Relaxed crystal structures

HgCdOSe (Pca21), relaxed in r2SCAN:
{"group": "Pca2_1", "cell": {"a": 6.701, "b": 7.968, "c": 6.433}, "sites": [["Hg", "4a", 0.0278, 0.141, 0], ["Cd", "4a", 0.1232, 0.5764, 0.1081], ["O", "4a", 0.0877, 0.5959, 0.4464], ["Se", "4a", 0.0694, 0.1651, 0.4222]]}

Hg16Cd15TcO16Se16 (P1), relaxed in r2SCAN:
{"group": "P1", "cell": {"a": 12.083, "b": 12.308, "c": 12.288, "alpha": 116.89, "beta": 97.62, "gamma": 113.97}, "sites": [["Hg", "1a", 0.0844, 0.514, 0.5706], ["Hg", "1a", 0.9081, 0.2328, 0.1765], ["Hg", "1a", 0.3035, 0.9836, 0.8202], ["Hg", "1a", 0.69, 0.7635, 0.9293], ["Hg", "1a", 0.593, 0.519, 0.0744], ["Hg", "1a", 0.4095, 0.2262, 0.6729], ["Hg", "1a", 0.8018, 0.9805, 0.3174], ["Hg", "1a", 0.1978, 0.7759, 0.4329], ["Hg", "1a", 0.5833, 0.013, 0.5762], ["Hg", "1a", 0.399, 0.7171, 0.1847], ["Hg", "1a", 0.8006, 0.4816, 0.8228], ["Hg", "1a", 0.1996, 0.2745, 0.9243], ["Hg", "1a", 0.0978, 0.0226, 0.0526], ["Hg", "1a", 0.9096, 0.7335, 0.6771], ["Hg", "1a", 0.2984, 0.4849, 0.3306], ["Hg", "1a", 0.7018, 0.2665, 0.4286], ["Tc", "1a", 0.3575, 0.009, 0.2241], ["Cd", "1a", 0.6448, 0.1307, 0.9101], ["Cd", "1a", 0.4635, 0.8758, 0.9821], ["Cd", "1a", 0.5192, 0.2563, 0.1577], ["Cd", "1a", 0.8505, 0.0077, 0.7367], ["Cd", "1a", 0.1527, 0.1279, 0.3989], ["Cd", "1a", 0.9716, 0.8834, 0.4816], ["Cd", "1a", 0.019, 0.2509, 0.6497], ["Cd", "1a", 0.8516, 0.5107, 0.2336], ["Cd", "1a", 0.1433, 0.6227, 0.904], ["Cd", "1a", 0.968, 0.3762, 0.9777], ["Cd", "1a", 0.032, 0.7604, 0.1582], ["Cd", "1a", 0.3473, 0.5029, 0.7311], ["Cd", "1a", 0.6466, 0.6338, 0.4076], ["Cd", "1a", 0.4764, 0.3883, 0.4899], ["Cd", "1a", 0.5226, 0.758, 0.6616], ["O", "1a", 0.3258, 0.8193, 0.0851], ["O", "1a", 0.6557, 0.9826, 0.7318], ["O", "1a", 0.4975, 0.7311, 0.8263], ["O", "1a", 0.4873, 0.0646, 0.9816], ["O", "1a", 0.8379, 0.8183, 0.5752], ["O", "1a", 0.1874, 0.9858, 0.2259], ["O", "1a", 0.004, 0.7361, 0.3231], ["O", "1a", 0.9958, 0.0669, 0.4717], ["O", "1a", 0.8352, 0.3173, 0.075], ["O", "1a", 0.1541, 0.4788, 0.7258], ["O", "1a", 0.002, 0.2317, 0.8203], ["O", "1a", 0.9908, 0.566, 0.9799], ["O", "1a", 0.3356, 0.3139, 0.5733], ["O", "1a", 0.6556, 0.4804, 0.2303], ["O", "1a", 0.4804, 0.2188, 0.3212], ["O", "1a", 0.4911, 0.5695, 0.4816], ["Se", "1a", 0.1091, 0.811, 0.8646], ["Se", "1a", 0.8794, 0.0031, 0.9566], ["Se", "1a", 0.2939, 0.7527, 0.6167], ["Se", "1a", 0.6877, 0.0628, 0.2037], ["Se", "1a", 0.6141, 0.8213, 0.3723], ["Se", "1a", 0.3889, 0.0046, 0.447], ["Se", "1a", 0.8052, 0.7589, 0.1193], ["Se", "1a", 0.1962, 0.0667, 0.7052], ["Se", "1a", 0.6072, 0.3151, 0.8694], ["Se", "1a", 0.3923, 0.5163, 0.9608], ["Se", "1a", 0.7947, 0.2536, 0.6221], ["Se", "1a", 0.1863, 0.561, 0.2083], ["Se", "1a", 0.1031, 0.3092, 0.3666], ["Se", "1a", 0.8802, 0.5028, 0.4534], ["Se", "1a", 0.3007, 0.2677, 0.1205], ["Se", "1a", 0.6979, 0.5692, 0.7082]]}

Hg15Cd16OsO16Se16 (P1), relaxed in r2SCAN:
{"group": "P1", "cell": {"a": 12.212, "b": 12.226, "c": 12.322, "alpha": 117.34, "beta": 98.55, "gamma": 113.23}, "sites": [["Os", "1a", 0.1161, 0.5533, 0.6065], ["Hg", "1a", 0.9225, 0.247, 0.1947], ["Hg", "1a", 0.3088, 0.9825, 0.8108], ["Hg", "1a", 0.6896, 0.771, 0.9283], ["Hg", "1a", 0.5896, 0.514, 0.0692], ["Hg", "1a", 0.4132, 0.2341, 0.6814], ["Hg", "1a", 0.8073, 0.9881, 0.3199], ["Hg", "1a", 0.1918, 0.7576, 0.4048], ["Hg", "1a", 0.5956, 0.0221, 0.5743], ["Hg", "1a", 0.4204, 0.7383, 0.184], ["Hg", "1a", 0.808, 0.4905, 0.8262], ["Hg", "1a", 0.1941, 0.266, 0.9313], ["Hg", "1a", 0.073, 0.0152, 0.0854], ["Hg", "1a", 0.9077, 0.7255, 0.6663], ["Hg", "1a", 0.2932, 0.4646, 0.323], ["Hg", "1a", 0.7091, 0.2735, 0.4281], ["Cd", "1a", 0.3582, 0.0165, 0.2435], ["Cd", "1a", 0.6515, 0.1329, 0.9118], ["Cd", "1a", 0.4668, 0.8821, 0.9825], ["Cd", "1a", 0.5203, 0.2557, 0.1566], ["Cd", "1a", 0.849, 0.0089, 0.7329], ["Cd", "1a", 0.1532, 0.1443, 0.4131], ["Cd", "1a", 0.9755, 0.8857, 0.4848], ["Cd", "1a", 0.0213, 0.2563, 0.6564], ["Cd", "1a", 0.8487, 0.5059, 0.2349], ["Cd", "1a", 0.1546, 0.6287, 0.9253], ["Cd", "1a", 0.9732, 0.3814, 0.9863], ["Cd", "1a", 0.0199, 0.7608, 0.1609], ["Cd", "1a", 0.3517, 0.5064, 0.7347], ["Cd", "1a", 0.6466, 0.6331, 0.4062], ["Cd", "1a", 0.4841, 0.3874, 0.4888], ["Cd", "1a", 0.5202, 0.7534, 0.655], ["O", "1a", 0.3435, 0.8231, 0.0828], ["O", "1a", 0.6552, 0.9786, 0.7289], ["O", "1a", 0.4982, 0.7333, 0.8219], ["O", "1a", 0.4927, 0.0681, 0.9756], ["O", "1a", 0.8396, 0.8208, 0.5727], ["O", "1a", 0.1603, 0.987, 0.2286], ["O", "1a", -0.0028, 0.731, 0.3212], ["O", "1a", 0.9964, 0.0711, 0.4764], ["O", "1a", 0.8419, 0.3172, 0.0769], ["O", "1a", 0.1545, 0.4879, 0.7219], ["O", "1a", 0.0039, 0.2343, 0.823], ["O", "1a", 0.994, 0.5705, 0.9852], ["O", "1a", 0.3466, 0.3214, 0.5753], ["O", "1a", 0.6583, 0.4808, 0.2297], ["O", "1a", 0.5147, 0.2389, 0.3286], ["O", "1a", 0.4959, 0.5676, 0.4779], ["Se", "1a", 0.1183, 0.7526, 0.8013], ["Se", "1a", 0.8881, 0.0099, 0.959], ["Se", "1a", 0.2809, 0.7329, 0.5974], ["Se", "1a", 0.6999, 0.0692, 0.2006], ["Se", "1a", 0.6221, 0.826, 0.3725], ["Se", "1a", 0.3866, 0.0045, 0.4584], ["Se", "1a", 0.7942, 0.7547, 0.1141], ["Se", "1a", 0.2005, 0.0735, 0.7056], ["Se", "1a", 0.6178, 0.3195, 0.869], ["Se", "1a", 0.3825, 0.5034, 0.9545], ["Se", "1a", 0.8012, 0.261, 0.6223], ["Se", "1a", 0.2061, 0.5588, 0.1979], ["Se", "1a", 0.1156, 0.3525, 0.4098], ["Se", "1a", 0.925, 0.5115, 0.4622], ["Se", "1a", 0.2885, 0.2384, 0.1139], ["Se", "1a", 0.7068, 0.5774, 0.7101]]}

Hg15Cd16IrO16Se16 (P1), relaxed in r2SCAN:
{"group": "P1", "cell": {"a": 12.175, "b": 12.246, "c": 12.343, "alpha": 117.59, "beta": 97.93, "gamma": 113.69}, "sites": [["Ir", "1a", 0.1023, 0.5432, 0.6048], ["Hg", "1a", 0.9181, 0.2424, 0.19], ["Hg", "1a", 0.3013, 0.975, 0.8142], ["Hg", "1a", 0.693, 0.7736, 0.9312], ["Hg", "1a", 0.5917, 0.5159, 0.0704], ["Hg", "1a", 0.4098, 0.2273, 0.6791], ["Hg", "1a", 0.808, 0.9884, 0.3223], ["Hg", "1a", 0.1828, 0.7524, 0.4151], ["Hg", "1a", 0.5973, 0.0269, 0.5725], ["Hg", "1a", 0.4164, 0.7347, 0.1864], ["Hg", "1a", 0.8117, 0.488, 0.8234], ["Hg", "1a", 0.1946, 0.2674, 0.9315], ["Hg", "1a", 0.0754, 0.0178, 0.0872], ["Hg", "1a", 0.903, 0.7262, 0.6669], ["Hg", "1a", 0.29, 0.4657, 0.3255], ["Hg", "1a", 0.7262, 0.2976, 0.4268], ["Cd", "1a", 0.3639, 0.0191, 0.2486], ["Cd", "1a", 0.6465, 0.131, 0.9084], ["Cd", "1a", 0.4694, 0.8816, 0.9852], ["Cd", "1a", 0.5188, 0.2545, 0.156], ["Cd", "1a", 0.8462, 0.0091, 0.73], ["Cd", "1a", 0.1531, 0.1426, 0.4137], ["Cd", "1a", 0.9742, 0.8844, 0.4842], ["Cd", "1a", 0.0236, 0.2605, 0.6577], ["Cd", "1a", 0.847, 0.5067, 0.2254], ["Cd", "1a", 0.1605, 0.6245, 0.9257], ["Cd", "1a", 0.9731, 0.3794, 0.9855], ["Cd", "1a", 0.0253, 0.7624, 0.1589], ["Cd", "1a", 0.3579, 0.5073, 0.7367], ["Cd", "1a", 0.6428, 0.6304, 0.4046], ["Cd", "1a", 0.4841, 0.3865, 0.4887], ["Cd", "1a", 0.5182, 0.7539, 0.6556], ["O", "1a", 0.345, 0.8235, 0.0857], ["O", "1a", 0.6521, 0.9787, 0.7259], ["O", "1a", 0.5027, 0.7361, 0.8242], ["O", "1a", 0.488, 0.0636, 0.9744], ["O", "1a", 0.8367, 0.8187, 0.572], ["O", "1a", 0.1637, 0.9906, 0.229], ["O", "1a", -0.0021, 0.7341, 0.3181], ["O", "1a", 0.9968, 0.071, 0.4791], ["O", "1a", 0.8385, 0.3134, 0.0742], ["O", "1a", 0.1668, 0.4906, 0.7287], ["O", "1a", 0.0041, 0.2341, 0.8215], ["O", "1a", 0.9964, 0.5688, 0.9841], ["O", "1a", 0.3465, 0.3184, 0.5753], ["O", "1a", 0.6579, 0.4806, 0.2286], ["O", "1a", 0.5174, 0.2412, 0.3293], ["O", "1a", 0.4918, 0.5656, 0.4783], ["Se", "1a", 0.1052, 0.7402, 0.7996], ["Se", "1a", 0.8917, 0.0107, 0.9574], ["Se", "1a", 0.2717, 0.723, 0.5984], ["Se", "1a", 0.6996, 0.0681, 0.2034], ["Se", "1a", 0.621, 0.8244, 0.3729], ["Se", "1a", 0.3807, -0.0031, 0.4562], ["Se", "1a", 0.7988, 0.7578, 0.1148], ["Se", "1a", 0.1981, 0.067, 0.7081], ["Se", "1a", 0.6177, 0.3192, 0.8675], ["Se", "1a", 0.3863, 0.5049, 0.9568], ["Se", "1a", 0.8021, 0.2623, 0.6132], ["Se", "1a", 0.2021, 0.5582, 0.2013], ["Se", "1a", 0.1059, 0.3456, 0.408], ["Se", "1a", 0.9305, 0.5255, 0.4576], ["Se", "1a", 0.2899, 0.2433, 0.1156], ["Se", "1a", 0.7054, 0.5745, 0.7111]]}

Hg16Cd15PdO16Se16 (P1), relaxed in r2SCAN:
{"group": "P1", "cell": {"a": 12.123, "b": 12.262, "c": 12.192, "alpha": 116.42, "beta": 98.19, "gamma": 113.84}, "sites": [["Hg", "1a", 0.0844, 0.514, 0.5706], ["Hg", "1a", 0.9145, 0.2318, 0.1803], ["Hg", "1a", 0.3067, 0.9881, 0.8251], ["Hg", "1a", 0.6958, 0.7713, 0.937], ["Hg", "1a", 0.5902, 0.515, 0.0741], ["Hg", "1a", 0.4172, 0.2405, 0.6846], ["Hg", "1a", 0.8048, 0.9829, 0.3202], ["Hg", "1a", 0.1979, 0.7681, 0.4298], ["Hg", "1a", 0.5818, 0.0167, 0.5723], ["Hg", "1a", 0.4149, 0.7347, 0.1855], ["Hg", "1a", 0.805, 0.4891, 0.8247], ["Hg", "1a", 0.196, 0.266, 0.9282], ["Hg", "1a", 0.0987, 0.0177, 0.073], ["Hg", "1a", 0.916, 0.7365, 0.6815], ["Hg", "1a", 0.3033, 0.4857, 0.3256], ["Hg", "1a", 0.691, 0.2642, 0.4352], ["Pd", "1a", 0.3665, 0.0098, 0.2385], ["Cd", "1a", 0.6484, 0.1299, 0.9117], ["Cd", "1a", 0.4688, 0.8811, 0.9899], ["Cd", "1a", 0.523, 0.256, 0.1643], ["Cd", "1a", 0.8499, 0.0069, 0.7362], ["Cd", "1a", 0.155, 0.1297, 0.4069], ["Cd", "1a", 0.9744, 0.881, 0.4825], ["Cd", "1a", 0.0234, 0.2535, 0.6536], ["Cd", "1a", 0.8532, 0.5075, 0.236], ["Cd", "1a", 0.1446, 0.6242, 0.9055], ["Cd", "1a", 0.9725, 0.3783, 0.9818], ["Cd", "1a", 0.0354, 0.7614, 0.1606], ["Cd", "1a", 0.3525, 0.5115, 0.7394], ["Cd", "1a", 0.6493, 0.6319, 0.4091], ["Cd", "1a", 0.4756, 0.3891, 0.492], ["Cd", "1a", 0.5239, 0.7601, 0.6616], ["O", "1a", 0.33, 0.8073, 0.0772], ["O", "1a", 0.657, 0.9844, 0.7302], ["O", "1a", 0.5041, 0.7377, 0.831], ["O", "1a", 0.4922, 0.0681, 0.9841], ["O", "1a", 0.8401, 0.8189, 0.5766], ["O", "1a", 0.1739, 0.9853, 0.2321], ["O", "1a", 0.0051, 0.7326, 0.3246], ["O", "1a", 0.9961, 0.067, 0.4767], ["O", "1a", 0.8393, 0.3166, 0.0768], ["O", "1a", 0.1565, 0.4797, 0.7273], ["O", "1a", 0.0039, 0.2312, 0.8233], ["O", "1a", 0.9907, 0.5655, 0.9804], ["O", "1a", 0.3388, 0.3206, 0.5808], ["O", "1a", 0.6584, 0.4804, 0.2315], ["O", "1a", 0.5012, 0.2369, 0.3355], ["O", "1a", 0.4937, 0.5722, 0.483], ["Se", "1a", 0.1152, 0.8167, 0.8706], ["Se", "1a", 0.89, 0.0059, 0.9606], ["Se", "1a", 0.2976, 0.7567, 0.6219], ["Se", "1a", 0.6966, 0.0709, 0.2095], ["Se", "1a", 0.616, 0.8228, 0.3763], ["Se", "1a", 0.3825, 0.0101, 0.4489], ["Se", "1a", 0.8043, 0.7564, 0.124], ["Se", "1a", 0.2003, 0.069, 0.7051], ["Se", "1a", 0.6144, 0.3174, 0.8718], ["Se", "1a", 0.3883, 0.5076, 0.9608], ["Se", "1a", 0.7993, 0.2566, 0.6264], ["Se", "1a", 0.1965, 0.5677, 0.2067], ["Se", "1a", 0.1139, 0.3174, 0.3736], ["Se", "1a", 0.8805, 0.5028, 0.4577], ["Se", "1a", 0.3009, 0.2603, 0.1234], ["Se", "1a", 0.7003, 0.5765, 0.7124]]}

HgCdOSe (Pca21), relaxed in HSEsol:
{"group": "Pca2_1", "cell": {"a": 6.651, "b": 7.882, "c": 6.34}, "sites": [["Hg", "4a", 0.0329, 0.144, 0], ["Cd", "4a", 0.1201, 0.5785, 0.1012], ["O", "4a", 0.0897, 0.5966, 0.4423], ["Se", "4a", 0.071, 0.1614, 0.4201]]}

Hg15Cd16RhO16Se16 (P1), relaxed in r2SCAN:
{"group": "P1", "cell": {"a": 12.195, "b": 12.224, "c": 12.309, "alpha": 117.49, "beta": 97.73, "gamma": 113.86}, "sites": [["Rh", "1a", 0.0949, 0.5417, 0.6032], ["Hg", "1a", 0.9162, 0.2394, 0.1863], ["Hg", "1a", 0.3013, 0.9752, 0.816], ["Hg", "1a", 0.6944, 0.7746, 0.9348], ["Hg", "1a", 0.5915, 0.5164, 0.0696], ["Hg", "1a", 0.4083, 0.2283, 0.6793], ["Hg", "1a", 0.8082, 0.9887, 0.3247], ["Hg", "1a", 0.1863, 0.7527, 0.4199], ["Hg", "1a", 0.5973, 0.0285, 0.5729], ["Hg", "1a", 0.4128, 0.732, 0.1845], ["Hg", "1a", 0.8127, 0.4887, 0.8242], ["Hg", "1a", 0.1949, 0.2681, 0.9317], ["Hg", "1a", 0.076, 0.0168, 0.0854], ["Hg", "1a", 0.8972, 0.7253, 0.6661], ["Hg", "1a", 0.289, 0.4638, 0.3269], ["Hg", "1a", 0.7255, 0.2958, 0.4261], ["Cd", "1a", 0.3634, 0.0188, 0.2486], ["Cd", "1a", 0.6458, 0.1313, 0.908], ["Cd", "1a", 0.47, 0.8815, 0.9858], ["Cd", "1a", 0.5194, 0.2556, 0.1564], ["Cd", "1a", 0.8469, 0.0116, 0.7289], ["Cd", "1a", 0.152, 0.1439, 0.4124], ["Cd", "1a", 0.9756, 0.8847, 0.4842], ["Cd", "1a", 0.0284, 0.2663, 0.6589], ["Cd", "1a", 0.8473, 0.5072, 0.2253], ["Cd", "1a", 0.1596, 0.6257, 0.9223], ["Cd", "1a", 0.9742, 0.3805, 0.9856], ["Cd", "1a", 0.0283, 0.7631, 0.1609], ["Cd", "1a", 0.3588, 0.5099, 0.7359], ["Cd", "1a", 0.6423, 0.6311, 0.4034], ["Cd", "1a", 0.4841, 0.386, 0.4883], ["Cd", "1a", 0.5202, 0.755, 0.6561], ["O", "1a", 0.3433, 0.8231, 0.0848], ["O", "1a", 0.6533, 0.9801, 0.7261], ["O", "1a", 0.5071, 0.739, 0.8265], ["O", "1a", 0.4875, 0.0635, 0.9748], ["O", "1a", 0.8356, 0.8198, 0.5707], ["O", "1a", 0.1643, 0.9914, 0.2291], ["O", "1a", 0.0023, 0.7346, 0.3209], ["O", "1a", 0.9974, 0.0723, 0.4804], ["O", "1a", 0.8378, 0.3132, 0.073], ["O", "1a", 0.1711, 0.4948, 0.7302], ["O", "1a", 0.0062, 0.2363, 0.8217], ["O", "1a", 0.9972, 0.5698, 0.984], ["O", "1a", 0.3451, 0.3184, 0.5745], ["O", "1a", 0.6582, 0.4815, 0.2278], ["O", "1a", 0.5177, 0.2408, 0.3293], ["O", "1a", 0.4916, 0.5655, 0.4779], ["Se", "1a", 0.0993, 0.7417, 0.7989], ["Se", "1a", 0.8929, 0.0097, 0.9555], ["Se", "1a", 0.2738, 0.7226, 0.6037], ["Se", "1a", 0.6994, 0.0665, 0.2031], ["Se", "1a", 0.6177, 0.8237, 0.3716], ["Se", "1a", 0.3804, -0.0031, 0.4572], ["Se", "1a", 0.8021, 0.7592, 0.1177], ["Se", "1a", 0.1979, 0.0657, 0.7086], ["Se", "1a", 0.6162, 0.3185, 0.866], ["Se", "1a", 0.3876, 0.5053, 0.9564], ["Se", "1a", 0.8042, 0.2633, 0.6138], ["Se", "1a", 0.2009, 0.5574, 0.2032], ["Se", "1a", 0.1009, 0.3439, 0.4055], ["Se", "1a", 0.925, 0.5257, 0.4562], ["Se", "1a", 0.291, 0.2445, 0.1162], ["Se", "1a", 0.7027, 0.5729, 0.712]]}

Hg16Cd15PtO16Se16 (P1), relaxed in r2SCAN:
{"group": "P1", "cell": {"a": 12.244, "b": 12.218, "c": 12.079, "alpha": 116.05, "beta": 99.23, "gamma": 113.54}, "sites": [["Hg", "1a", 0.0844, 0.514, 0.5706], ["Hg", "1a", 0.8899, 0.2137, 0.1557], ["Hg", "1a", 0.2719, 0.9568, 0.7966], ["Hg", "1a", 0.6584, 0.7209, 0.9055], ["Hg", "1a", 0.5446, 0.456, 0.0345], ["Hg", "1a", 0.3775, 0.175, 0.6288], ["Hg", "1a", 0.7546, 0.9546, 0.3006], ["Hg", "1a", 0.1433, 0.7141, 0.392], ["Hg", "1a", 0.5132, -0.042, 0.5194], ["Hg", "1a", 0.3904, 0.6649, 0.1518], ["Hg", "1a", 0.7833, 0.4562, 0.797], ["Hg", "1a", 0.1495, 0.2038, 0.9053], ["Hg", "1a", 0.03, -0.0294, 0.0531], ["Hg", "1a", 0.9014, 0.7246, 0.6739], ["Hg", "1a", 0.2672, 0.4297, 0.2919], ["Hg", "1a", 0.7322, 0.2912, 0.4566], ["Pt", "1a", 0.439, -0.0053, 0.226], ["Cd", "1a", 0.6099, 0.0904, 0.87], ["Cd", "1a", 0.4361, 0.8351, 0.9387], ["Cd", "1a", 0.4878, 0.2005, 0.141], ["Cd", "1a", 0.8029, -0.0322, 0.695], ["Cd", "1a", 0.1048, 0.0956, 0.3867], ["Cd", "1a", 0.9297, 0.8437, 0.4503], ["Cd", "1a", -0.0035, 0.2326, 0.641], ["Cd", "1a", 0.805, 0.4614, 0.1957], ["Cd", "1a", 0.1365, 0.6159, 0.9108], ["Cd", "1a", 0.944, 0.3437, 0.9535], ["Cd", "1a", -0.016, 0.7227, 0.1304], ["Cd", "1a", 0.3177, 0.4658, 0.7101], ["Cd", "1a", 0.6185, 0.5813, 0.3829], ["Cd", "1a", 0.4454, 0.3328, 0.4627], ["Cd", "1a", 0.4948, 0.7132, 0.6212], ["O", "1a", 0.3422, 0.781, 0.0668], ["O", "1a", 0.6114, 0.9399, 0.686], ["O", "1a", 0.4688, 0.6867, 0.7882], ["O", "1a", 0.4591, 0.0281, 0.9454], ["O", "1a", 0.8075, 0.7798, 0.5531], ["O", "1a", 0.1015, 0.9445, 0.2069], ["O", "1a", -0.0405, 0.689, 0.2946], ["O", "1a", 0.9475, 0.0346, 0.4561], ["O", "1a", 0.8027, 0.2776, 0.0403], ["O", "1a", 0.1333, 0.4605, 0.7203], ["O", "1a", -0.0269, 0.1883, 0.8003], ["O", "1a", 0.9671, 0.5367, 0.9596], ["O", "1a", 0.3017, 0.2792, 0.5458], ["O", "1a", 0.6146, 0.4243, 0.1986], ["O", "1a", 0.5172, 0.2113, 0.3372], ["O", "1a", 0.4606, 0.5167, 0.4503], ["Se", "1a", 0.0963, 0.796, 0.8612], ["Se", "1a", 0.8377, -0.0332, 0.928], ["Se", "1a", 0.2816, 0.7377, 0.5926], ["Se", "1a", 0.6447, 0.0404, 0.1823], ["Se", "1a", 0.5894, 0.7818, 0.3627], ["Se", "1a", 0.3306, -0.0425, 0.3745], ["Se", "1a", 0.7509, 0.714, 0.106], ["Se", "1a", 0.165, 0.0295, 0.6658], ["Se", "1a", 0.5815, 0.2805, 0.8326], ["Se", "1a", 0.337, 0.4402, 0.9208], ["Se", "1a", 0.7621, 0.2046, 0.6086], ["Se", "1a", 0.1673, 0.5266, 0.1811], ["Se", "1a", 0.0718, 0.2886, 0.3557], ["Se", "1a", 0.8784, 0.4981, 0.4412], ["Se", "1a", 0.2618, 0.2007, 0.1001], ["Se", "1a", 0.6772, 0.5428, 0.6835]]}

Hg15Cd16RuO16Se16 (P1), relaxed in r2SCAN:
{"group": "P1", "cell": {"a": 12.222, "b": 12.214, "c": 12.298, "alpha": 117.32, "beta": 98.31, "gamma": 113.42}, "sites": [["Ru", "1a", 0.1099, 0.5524, 0.6064], ["Hg", "1a", 0.9213, 0.2444, 0.1919], ["Hg", "1a", 0.3079, 0.9822, 0.8141], ["Hg", "1a", 0.6914, 0.7716, 0.9313], ["Hg", "1a", 0.5899, 0.5144, 0.0692], ["Hg", "1a", 0.4119, 0.2334, 0.6811], ["Hg", "1a", 0.8078, 0.9881, 0.3223], ["Hg", "1a", 0.192, 0.7556, 0.4101], ["Hg", "1a", 0.5955, 0.0233, 0.5742], ["Hg", "1a", 0.4175, 0.7358, 0.1837], ["Hg", "1a", 0.8099, 0.49, 0.8263], ["Hg", "1a", 0.1947, 0.2664, 0.9314], ["Hg", "1a", 0.0743, 0.0142, 0.0838], ["Hg", "1a", 0.9036, 0.7251, 0.6662], ["Hg", "1a", 0.2921, 0.4627, 0.3245], ["Hg", "1a", 0.7131, 0.2782, 0.428], ["Cd", "1a", 0.3589, 0.0163, 0.2446], ["Cd", "1a", 0.6506, 0.1328, 0.9112], ["Cd", "1a", 0.4688, 0.8821, 0.9841], ["Cd", "1a", 0.5207, 0.2559, 0.1573], ["Cd", "1a", 0.8492, 0.0106, 0.7321], ["Cd", "1a", 0.1525, 0.1449, 0.4122], ["Cd", "1a", 0.9763, 0.8857, 0.4849], ["Cd", "1a", 0.0246, 0.261, 0.6576], ["Cd", "1a", 0.8482, 0.5059, 0.2331], ["Cd", "1a", 0.1555, 0.629, 0.923], ["Cd", "1a", 0.9745, 0.3818, 0.9866], ["Cd", "1a", 0.0232, 0.7613, 0.162], ["Cd", "1a", 0.3525, 0.5076, 0.7348], ["Cd", "1a", 0.6459, 0.6328, 0.4055], ["Cd", "1a", 0.4843, 0.3867, 0.489], ["Cd", "1a", 0.5221, 0.7539, 0.6561], ["O", "1a", 0.3433, 0.8228, 0.0828], ["O", "1a", 0.6556, 0.9793, 0.7288], ["O", "1a", 0.5018, 0.7348, 0.824], ["O", "1a", 0.4921, 0.0671, 0.976], ["O", "1a", 0.8386, 0.821, 0.572], ["O", "1a", 0.1614, 0.9879, 0.2289], ["O", "1a", 0.0001, 0.7315, 0.3225], ["O", "1a", 0.9973, 0.0721, 0.4782], ["O", "1a", 0.8414, 0.3163, 0.0759], ["O", "1a", 0.1602, 0.4913, 0.7253], ["O", "1a", 0.0056, 0.2356, 0.823], ["O", "1a", 0.9957, 0.5708, 0.9851], ["O", "1a", 0.3456, 0.3208, 0.575], ["O", "1a", 0.6582, 0.4809, 0.229], ["O", "1a", 0.5155, 0.2386, 0.3292], ["O", "1a", 0.4953, 0.5668, 0.4779], ["Se", "1a", 0.1125, 0.754, 0.8029], ["Se", "1a", 0.8896, 0.0092, 0.9579], ["Se", "1a", 0.282, 0.732, 0.6027], ["Se", "1a", 0.7006, 0.0682, 0.2014], ["Se", "1a", 0.6201, 0.825, 0.372], ["Se", "1a", 0.3847, 0.0021, 0.4586], ["Se", "1a", 0.7975, 0.7559, 0.1165], ["Se", "1a", 0.2004, 0.0711, 0.7064], ["Se", "1a", 0.617, 0.3188, 0.8678], ["Se", "1a", 0.3843, 0.5038, 0.9551], ["Se", "1a", 0.8021, 0.2607, 0.6207], ["Se", "1a", 0.2052, 0.558, 0.2004], ["Se", "1a", 0.1111, 0.3504, 0.4082], ["Se", "1a", 0.9211, 0.5136, 0.4599], ["Se", "1a", 0.2898, 0.2397, 0.1145], ["Se", "1a", 0.7054, 0.5757, 0.711]]}
